Relaxed point defects in ScHfN2 (P63/mmc)

Each is one defect in a periodic cell, named by the atoms that it adds and removes. Nearby atoms may have rearranged, and its site needn't be the most stable one. Unless it was free, the lattice is the bulk crystal's, which may come from another functional.

One N vacancy (Hf18N35Sc18, net moment 5.4 μB), relaxed in r2SCAN:
71
Lattice="-9.4549 0 0 4.7275 -8.1882 0 0 0 10.6455" pbc="T T T"
Sc -1.579 -8.186 0.002
Sc 1.579 -8.186 0.002
Sc 0 -5.461 0.006
Sc -7.877 -2.728 0.006
Sc -4.727 -2.733 0.002
Sc -1.578 -2.728 0.006
N -1.582 -6.37 1.3
N 1.582 -6.37 1.3
N -6.299 -3.644 1.3
N -3.156 -3.644 1.3
N 0 -3.639 1.299
N -7.881 -0.904 1.3
N -4.727 -0.91 1.302
N -1.574 -0.904 1.3
Hf -3.123 -7.295 2.697
Hf 0 -7.282 2.658
Hf 3.123 -7.295 2.697
Hf -1.581 -4.552 2.653
Hf 1.581 -4.552 2.653
Hf -4.727 -4.516 2.697
Hf -6.3 -1.818 2.658
Hf -3.155 -1.818 2.658
Hf 0 -1.814 2.653
N -4.727 -6.369 3.973
N -1.58 -6.37 4.023
N 1.58 -6.37 4.023
N -6.3 -3.642 4.023
N -3.155 -3.642 4.023
N 0 -3.639 4.019
N -7.88 -0.905 4.023
N -4.727 -0.91 4.026
N -1.575 -0.905 4.023
Sc -3.152 -5.459 5.333
Sc 0 -5.455 5.32
Sc 3.152 -5.459 5.333
Sc -4.727 -2.723 5.331
Sc -1.573 -2.731 5.32
Sc 1.573 -2.731 5.32
Sc -6.298 -0.003 5.331
Sc -3.157 -0.003 5.331
Sc 0 0 5.333
N -3.154 -7.277 6.623
N 0 -7.272 6.623
N 3.154 -7.277 6.623
N -4.727 -4.551 6.623
N -1.572 -4.547 6.627
N 1.572 -4.547 6.627
N -6.309 -1.823 6.623
N -3.146 -1.823 6.623
N 0 -1.824 6.627
Hf -4.727 -6.369 7.996
Hf -1.576 -6.38 7.981
Hf 1.576 -6.38 7.981
Hf -6.294 -3.634 7.981
Hf -3.161 -3.634 7.981
Hf 0 -3.639 7.983
Hf -7.87 -0.904 7.981
Hf -4.727 -0.91 7.989
Hf -1.585 -0.904 7.981
N 0 -7.273 9.344
N -1.576 -4.549 9.346
N 1.576 -4.549 9.346
N -6.308 -1.822 9.344
N -3.147 -1.822 9.344
N 0 -1.819 9.346
N -3.157 -7.275 9.358
N 3.157 -7.275 9.358
N -4.727 -4.555 9.358
Sc -3.094 -5.425 10.595
Sc 3.094 -5.425 10.595
Sc 0 -0.067 10.595
